Relaxed crystal structures

Nd3BiO6 (R-3), relaxed in r2SCAN:
{"group": "R-3", "cell": {"a": 10.072, "c": 11.798}, "sites": [["Nd", "18f", 0.0387, 0.2652, 0.2094], ["Bi", "3a", 0, 0, 0], ["Bi", "3b", 0, 0, 0.5], ["O", "18f", 0.0259, 0.221, 0.4043], ["O", "18f", 0.0281, 0.1874, 0.8681]]}

Nd3BiO6 (Ia-3), relaxed in r2SCAN:
{"group": "Ia-3", "cell": {"a": 11.131}, "sites": [["Bi", "8b", 0.25, 0.25, 0.25], ["Nd", "24d", 0.9684, 0, 0.25], ["O", "48e", 0.391, 0.1497, 0.3791]]}

La10Bi8O27 (P1), relaxed in r2SCAN:
{"group": "P1", "cell": {"a": 8.222, "b": 10.399, "c": 10.429, "alpha": 70.92, "beta": 78.59, "gamma": 78.57}, "sites": [["La", "1a", 0, 0, 0], ["La", "1a", 0.0014, 0.6818, 0.3094], ["La", "1a", 0.1707, 0.6763, 0.6381], ["La", "1a", 0.1753, 0.3406, 0.9488], ["La", "1a", 0.3389, 0.6752, 0.9698], ["La", "1a", 0.497, 0.7013, 0.3037], ["La", "1a", 0.5022, 0.0086, 0.9674], ["La", "1a", 0.6756, 0.6463, 0.6429], ["La", "1a", 0.6785, 0.3342, 0.9497], ["La", "1a", 0.8353, 0.6769, 0.9687], ["Bi", "1a", 0.0075, 0.3419, 0.6424], ["Bi", "1a", 0.1725, 0.0029, 0.3022], ["Bi", "1a", 0.3326, 0.3637, 0.2845], ["Bi", "1a", 0.3371, 0.9797, 0.6652], ["Bi", "1a", 0.4979, 0.3438, 0.6406], ["Bi", "1a", 0.6719, 0.0012, 0.3021], ["Bi", "1a", 0.8397, 0.3643, 0.2864], ["Bi", "1a", 0.8373, 0.9808, 0.6658], ["O", "1a", 0.0431, 0.7497, 0.075], ["O", "1a", 0.0712, 0.3894, 0.3207], ["O", "1a", 0.1142, 0.9199, 0.6191], ["O", "1a", 0.1307, 0.5862, 0.8797], ["O", "1a", 0.2032, 0.7845, 0.38], ["O", "1a", 0.2105, 0.0909, 0.081], ["O", "1a", 0.2249, 0.3947, 0.698], ["O", "1a", 0.2651, 0.9378, 0.8766], ["O", "1a", 0.3168, 0.5698, 0.2473], ["O", "1a", 0.3748, 0.3883, 0.0794], ["O", "1a", 0.41, 0.7677, 0.7074], ["O", "1a", 0.4487, 0.9499, 0.2537], ["O", "1a", 0.4641, 0.5655, 0.5521], ["O", "1a", 0.4678, 0.2662, 0.8583], ["O", "1a", 0.5419, 0.7694, 0.0549], ["O", "1a", 0.5602, 0.0284, 0.7241], ["O", "1a", 0.6341, 0.57, 0.893], ["O", "1a", 0.6997, 0.0894, 0.085], ["O", "1a", 0.7083, 0.7828, 0.3913], ["O", "1a", 0.7279, 0.3929, 0.6945], ["O", "1a", 0.7726, 0.5709, 0.2477], ["O", "1a", 0.8247, 0.9386, 0.8773], ["O", "1a", 0.8486, 0.7691, 0.7063], ["O", "1a", 0.8874, 0.385, 0.0819], ["O", "1a", 0.9471, 0.9462, 0.2503], ["O", "1a", 0.9696, 0.2532, 0.8624], ["O", "1a", 0.9745, 0.5599, 0.5581]]}
